Relaxed structures: Fd-3m PrPt2(111) on Fm-3m Au(111)

4 cells of PrPt2(111) on 13 of Au(111), with [1-10] along [3-41]; the film is strained by −4.6% and −4.6% in the plane and +4.6% along its normal. The learned potential PET-MAD placed the film on the substrate, for up to three pairs of terminations. DFT then relaxed up to 6 Å on each side of the interface, with the rest of the substrate held and the rest of the film rigid, and the same atoms of each slab alone.

The interface (65 Au, 24 Pr and 48 Pt atoms), relaxed in r2SCAN+rVV10:
137
Lattice="-2.9074 10.0714 0 -7.2684 -7.5535 0 0 0 38.4" pbc="T T F"
Au -7.267 -5.878 6.612
Au -5.813 -3.36 6.612
Au -7.267 -0.842 6.612
Au -4.359 -0.842 6.612
Au -1.452 -0.842 6.612
Au -8.721 1.676 6.612
Au -5.813 1.676 6.612
Au -2.906 1.676 6.612
Au -7.267 4.194 6.612
Au -4.359 4.194 6.612
Au -1.452 4.194 6.612
Au -5.813 6.711 6.612
Au -2.906 6.711 6.612
Au -5.814 -5.04 9.039
Au -7.268 -2.522 9.039
Au -4.361 -2.522 9.039
Au -8.722 -0.004 9.039
Au -5.814 -0.004 9.039
Au -2.907 -0.004 9.039
Au -7.268 2.514 9.039
Au -4.361 2.514 9.039
Au -1.454 2.514 9.039
Au -5.814 5.032 9.039
Au -2.907 5.032 9.039
Au -4.361 7.549 9.039
Au -2.907 10.067 9.039
Au -7.268 -4.196 11.411
Au -4.361 -4.196 11.411
Au -8.722 -1.679 11.411
Au -5.815 -1.679 11.411
Au -2.907 -1.679 11.411
Au -7.268 0.839 11.411
Au -4.361 0.839 11.411
Au -1.454 0.839 11.411
Au -8.722 3.357 11.411
Au -5.815 3.357 11.411
Au -2.907 3.357 11.411
Au -4.361 5.875 11.411
Au -2.907 8.393 11.411
Au -1.474 -0.823 13.745
Au -7.222 -5.846 13.775
Au -5.816 -3.387 13.755
Au -4.455 -0.897 13.766
Au -7.326 -0.845 13.829
Au -5.758 1.621 13.845
Au -2.875 1.642 13.778
Au -8.688 1.745 13.838
Au -7.15 4.137 13.765
Au -4.322 4.206 13.751
Au -1.489 4.199 13.774
Au -2.883 6.837 13.764
Au -5.807 6.715 13.88
Au -5.519 -5.416 16.13
Au -7.408 -3.394 16.142
Au -3.388 -0.045 16.137
Au -0.676 0.538 16.133
Au -3.521 2.832 16.145
Au -2.692 5.485 16.134
Au -4.412 7.786 16.246
Au -4.545 -2.658 16.276
Au -6.128 -0.343 16.339
Au -5.564 4.952 16.265
Au -8.878 0.475 16.361
Au -6.784 2.438 16.367
Au -1.433 2.499 18.065
Pt -5.843 -4.016 18.417
Pt -1.978 -0.479 18.41
Pt -3.741 4.475 18.417
Pt -7.26 0.831 18.533
Pr -8.107 -1.962 18.675
Pr -4.409 1.497 18.677
Pr -9.24 2.972 18.669
Pr -5.788 6.712 18.772
Pt -1.764 1.042 20.641
Pt -7.255 -4.591 20.657
Pt -5.43 -2.704 20.734
Pt -3.589 -0.847 20.685
Pt -2.534 3.542 20.659
Pt -5.085 4.16 20.733
Pt -7.612 4.846 20.678
Pt -3.277 6.06 20.681
Pt -3.958 8.586 20.742
Pt -6.138 -0.197 20.77
Pt -8.7 0.38 20.772
Pt -6.919 2.312 20.761
Pr -7.984 -2.129 22.285
Pr -4.315 1.674 22.281
Pr -9.449 2.945 22.276
Pr -5.799 6.698 22.314
Pt -5.047 -1.262 23.039
Pt -1.433 2.508 23.011
Pt -6.537 3.783 23.038
Pt -2.894 7.525 23.04
Pr -5.806 -4.196 23.62
Pr -2.149 -0.419 23.622
Pr -7.249 0.836 23.629
Pr -3.612 4.6 23.622
Pt -7.608 -6.083 25.341
Pt -8.335 -3.567 25.344
Pt -3.973 -2.307 25.341
Pt -6.519 -1.678 25.344
Pt -9.061 -1.048 25.341
Pt -4.701 0.21 25.344
Pt -9.789 1.468 25.344
Pt -2.885 2.098 25.344
Pt -5.427 2.729 25.341
Pt -7.973 3.357 25.344
Pt -6.154 5.245 25.344
Pt -4.338 7.134 25.344
Pr -5.794 -4.192 27.066
Pr -2.159 -0.416 27.066
Pr -7.247 0.843 27.066
Pr -3.613 4.62 27.066
Pt -7.976 -2.093 27.678
Pt -4.342 1.684 27.678
Pt -9.43 2.943 27.678
Pt -5.796 6.719 27.678
Pr -5.063 -1.255 28.331
Pr -1.429 2.522 28.331
Pr -6.517 3.781 28.331
Pr -2.883 7.558 28.331
Pt -6.147 -5.657 30.093
Pt -4.331 -3.776 30.107
Pt -6.867 -3.145 30.079
Pt -2.513 -1.88 30.093
Pt -7.601 -0.621 30.093
Pt -0.697 0 30.107
Pt -3.233 0.632 30.079
Pt -5.785 1.259 30.107
Pt -8.321 1.891 30.079
Pt -3.967 3.155 30.093
Pt -2.151 5.036 30.107
Pt -4.686 5.668 30.079
Pr -5.064 -1.241 31.69
Pr -1.43 2.536 31.69
Pr -6.518 3.795 31.69
Pr -2.884 7.572 31.69

The strained slab of Fd-3m PrPt2(111) alone (24 Pr and 48 Pt atoms), relaxed in r2SCAN+rVV10:
72
Lattice="-2.9074 10.0714 0 -7.2684 -7.5535 0 0 0 26.88" pbc="T T F"
Pt -5.802 -4.211 6.839
Pt -2.167 -0.435 6.839
Pt -7.255 0.824 6.839
Pt -3.621 4.601 6.839
Pr -7.979 -2.097 7.153
Pr -4.345 1.68 7.153
Pr -9.433 2.939 7.153
Pr -5.799 6.716 7.153
Pt -7.252 -4.63 9.118
Pt -5.442 -2.743 9.118
Pt -3.617 -0.854 9.118
Pt -6.168 -0.218 9.12
Pt -8.705 0.405 9.118
Pt -1.808 1.033 9.118
Pt -6.896 2.292 9.118
Pt -2.534 3.559 9.12
Pt -5.071 4.182 9.118
Pt -7.622 4.817 9.12
Pt -3.262 6.069 9.118
Pt -3.988 8.594 9.12
Pr -7.985 -2.118 10.713
Pr -4.351 1.659 10.713
Pr -9.438 2.918 10.713
Pr -5.804 6.695 10.713
Pt -5.075 -1.268 11.419
Pt -1.44 2.509 11.419
Pt -6.528 3.768 11.419
Pt -2.894 7.545 11.419
Pr -5.8 -4.203 12.044
Pr -2.166 -0.426 12.044
Pr -7.254 0.833 12.044
Pr -3.62 4.609 12.044
Pt -7.617 -6.094 13.739
Pt -8.345 -3.578 13.742
Pt -3.983 -2.318 13.739
Pt -6.529 -1.689 13.742
Pt -9.071 -1.059 13.739
Pt -4.711 0.199 13.742
Pt -9.798 1.458 13.742
Pt -2.894 2.087 13.742
Pt -5.437 2.718 13.739
Pt -7.982 3.346 13.742
Pt -6.164 5.234 13.742
Pt -4.348 7.123 13.742
Pr -5.803 -4.203 15.464
Pr -2.169 -0.427 15.464
Pr -7.257 0.832 15.464
Pr -3.623 4.609 15.464
Pt -7.986 -2.104 16.076
Pt -4.352 1.673 16.076
Pt -9.44 2.932 16.076
Pt -5.806 6.709 16.076
Pr -5.073 -1.266 16.729
Pr -1.439 2.511 16.729
Pr -6.527 3.77 16.729
Pr -2.893 7.547 16.729
Pt -6.157 -5.668 18.491
Pt -4.341 -3.787 18.505
Pt -6.877 -3.156 18.477
Pt -2.523 -1.891 18.491
Pt -7.611 -0.632 18.491
Pt -0.707 -0.01 18.505
Pt -3.242 0.621 18.477
Pt -5.794 1.248 18.505
Pt -8.33 1.88 18.477
Pt -3.977 3.144 18.491
Pt -2.16 5.025 18.505
Pt -4.696 5.657 18.477
Pr -5.074 -1.252 20.087
Pr -1.44 2.525 20.087
Pr -6.528 3.784 20.087
Pr -2.894 7.561 20.087

The interface (65 Au, 24 Pr and 48 Pt atoms), relaxed in r2SCAN+rVV10:
137
Lattice="-2.9074 10.0714 0 -7.2684 -7.5535 0 0 0 40.32" pbc="T T F"
Au -7.267 -5.878 7.334
Au -5.813 -3.36 7.334
Au -7.267 -0.842 7.334
Au -4.359 -0.842 7.334
Au -1.452 -0.842 7.334
Au -8.721 1.676 7.334
Au -5.813 1.676 7.334
Au -2.906 1.676 7.334
Au -7.267 4.194 7.334
Au -4.359 4.194 7.334
Au -1.452 4.194 7.334
Au -5.813 6.711 7.334
Au -2.906 6.711 7.334
Au -5.814 -5.04 9.762
Au -7.268 -2.522 9.762
Au -4.361 -2.522 9.762
Au -8.722 -0.004 9.762
Au -5.814 -0.004 9.762
Au -2.907 -0.004 9.762
Au -7.268 2.514 9.762
Au -4.361 2.514 9.762
Au -1.454 2.514 9.762
Au -5.814 5.032 9.762
Au -2.907 5.032 9.762
Au -4.361 7.549 9.762
Au -2.907 10.067 9.762
Au -7.268 -4.196 12.133
Au -4.361 -4.196 12.133
Au -8.722 -1.679 12.133
Au -5.815 -1.679 12.133
Au -2.907 -1.679 12.133
Au -7.268 0.839 12.133
Au -4.361 0.839 12.133
Au -1.454 0.839 12.133
Au -8.722 3.357 12.133
Au -5.815 3.357 12.133
Au -2.907 3.357 12.133
Au -4.361 5.875 12.133
Au -2.907 8.393 12.133
Au -2.784 1.629 14.434
Au -7.213 -5.835 14.548
Au -5.795 -3.364 14.453
Au -1.533 -0.92 14.462
Au -7.242 -0.817 14.512
Au -4.373 -0.722 14.456
Au -8.725 1.723 14.466
Au -4.381 4.241 14.454
Au -1.478 4.18 14.502
Au -2.873 6.717 14.503
Au -5.859 1.696 14.555
Au -7.245 4.186 14.589
Au -5.84 6.683 14.552
Au -4.139 2.522 16.599
Au -4.436 -2.26 16.726
Au -0.173 -0.092 16.715
Au -7.243 -2.572 16.808
Au -8.681 0.144 16.873
Au -4.347 7.459 16.948
Au -2.854 5.037 16.988
Au -5.596 -4.891 17.087
Au -1.331 2.515 17.127
Au -5.88 0.126 17.236
Au -5.691 4.914 17.242
Au -7.324 2.611 17.271
Au -2.94 0.046 17.429
Pr -6.912 -6.54 19.356
Pr -3.31 -2.816 19.356
Pr -8.366 -1.52 19.366
Pr -4.814 2.261 19.357
Pt -2.205 1.61 21.144
Pt -5.149 -4.695 21.178
Pt -7.665 -4.023 21.176
Pt -5.826 -2.182 21.17
Pt -1.51 -0.9 21.174
Pt -4.03 -0.25 21.153
Pt -6.602 0.338 21.169
Pt -9.119 1.005 21.182
Pt -7.29 2.855 21.161
Pt -2.96 4.14 21.166
Pt -5.485 4.781 21.174
Pt -3.659 6.641 21.169
Pr -6.947 -6.571 22.784
Pr -3.312 -2.796 22.782
Pr -8.393 -1.537 22.791
Pr -4.757 2.237 22.77
Pt -5.485 -0.69 23.491
Pt -1.861 3.077 23.488
Pt -6.944 4.336 23.495
Pt -3.316 8.119 23.493
Pr -6.213 -3.63 24.111
Pr -2.583 0.148 24.109
Pr -7.666 1.408 24.108
Pr -4.037 5.181 24.107
Pt -4.396 -1.74 25.804
Pt -6.941 -1.112 25.807
Pt -5.123 0.776 25.807
Pt -0.761 2.037 25.804
Pt -3.307 2.665 25.807
Pt -5.849 3.295 25.804
Pt -8.395 3.924 25.807
Pt -1.489 4.553 25.807
Pt -6.577 5.812 25.807
Pt -2.215 7.072 25.804
Pt -4.76 7.7 25.807
Pt -2.942 9.588 25.807
Pr -6.216 -3.626 27.524
Pr -2.582 0.151 27.524
Pr -7.67 1.41 27.524
Pr -4.036 5.187 27.524
Pt -6.943 -6.563 28.138
Pt -3.309 -2.787 28.138
Pt -8.397 -1.528 28.138
Pt -4.762 2.249 28.138
Pr -5.49 -0.69 28.883
Pr -1.856 3.087 28.883
Pr -6.944 4.345 28.883
Pr -3.309 8.122 28.883
Pt -6.592 -5.093 30.481
Pt -4.757 -3.219 30.468
Pt -7.298 -2.567 30.474
Pt -2.958 -1.316 30.481
Pt -8.046 -0.057 30.481
Pt -1.123 0.557 30.468
Pt -3.664 1.21 30.474
Pt -6.211 1.816 30.468
Pt -8.752 2.468 30.474
Pt -4.412 3.72 30.481
Pt -2.577 5.593 30.468
Pt -5.117 6.245 30.474
Pr -5.488 -0.675 32.557
Pr -1.854 3.102 32.557
Pr -6.942 4.361 32.557
Pr -3.307 8.137 32.557
Pt -6.206 -3.61 32.755
Pt -2.572 0.167 32.755
Pt -7.66 1.426 32.755
Pt -4.026 5.203 32.755

The strained slab of Fd-3m PrPt2(111) alone (24 Pr and 48 Pt atoms), relaxed in r2SCAN+rVV10:
72
Lattice="-2.9074 10.0714 0 -7.2684 -7.5535 0 0 0 26.88" pbc="T T F"
Pr -6.957 -6.613 6.839
Pr -3.323 -2.836 6.841
Pr -8.411 -1.577 6.841
Pr -4.776 2.2 6.84
Pt -5.273 -4.854 8.468
Pt -7.728 -3.922 8.463
Pt -5.693 -2.263 8.475
Pt -1.64 -1.078 8.47
Pt -4.094 -0.145 8.462
Pt -6.728 0.182 8.471
Pt -9.182 1.114 8.461
Pt -2.058 1.514 8.472
Pt -7.146 2.773 8.473
Pt -3.092 3.958 8.469
Pt -5.547 4.89 8.462
Pt -3.513 6.549 8.475
Pr -6.95 -6.618 10.189
Pr -3.316 -2.842 10.191
Pr -8.404 -1.583 10.191
Pr -4.77 2.194 10.19
Pt -5.496 -0.736 10.82
Pt -1.862 3.04 10.82
Pt -6.95 4.299 10.819
Pt -3.315 8.076 10.82
Pr -6.223 -3.672 11.455
Pr -2.589 0.105 11.454
Pr -7.677 1.364 11.454
Pr -4.043 5.141 11.455
Pt -4.403 -1.784 13.151
Pt -6.948 -1.156 13.154
Pt -5.13 0.732 13.154
Pt -0.769 1.993 13.151
Pt -3.314 2.621 13.154
Pt -5.857 3.251 13.151
Pt -8.402 3.88 13.154
Pt -1.496 4.509 13.154
Pt -6.584 5.768 13.154
Pt -2.222 7.028 13.151
Pt -4.768 7.656 13.154
Pt -2.95 9.544 13.154
Pr -6.224 -3.67 14.871
Pr -2.59 0.107 14.871
Pr -7.677 1.366 14.871
Pr -4.043 5.143 14.871
Pt -6.95 -6.607 15.484
Pt -3.316 -2.831 15.484
Pt -8.404 -1.572 15.484
Pt -4.77 2.205 15.484
Pr -5.497 -0.734 16.23
Pr -1.863 3.043 16.23
Pr -6.951 4.301 16.23
Pr -3.317 8.078 16.23
Pt -6.6 -5.136 17.828
Pt -4.765 -3.263 17.815
Pt -7.305 -2.611 17.821
Pt -2.966 -1.36 17.828
Pt -8.053 -0.101 17.828
Pt -1.131 0.513 17.815
Pt -3.671 1.166 17.821
Pt -6.218 1.772 17.815
Pt -8.759 2.424 17.821
Pt -4.419 3.676 17.828
Pt -2.584 5.549 17.815
Pt -5.125 6.201 17.821
Pr -5.495 -0.719 19.904
Pr -1.861 3.058 19.904
Pr -6.949 4.317 19.904
Pr -3.315 8.093 19.904
Pt -6.213 -3.654 20.102
Pt -2.579 0.123 20.102
Pt -7.667 1.382 20.102
Pt -4.033 5.159 20.102
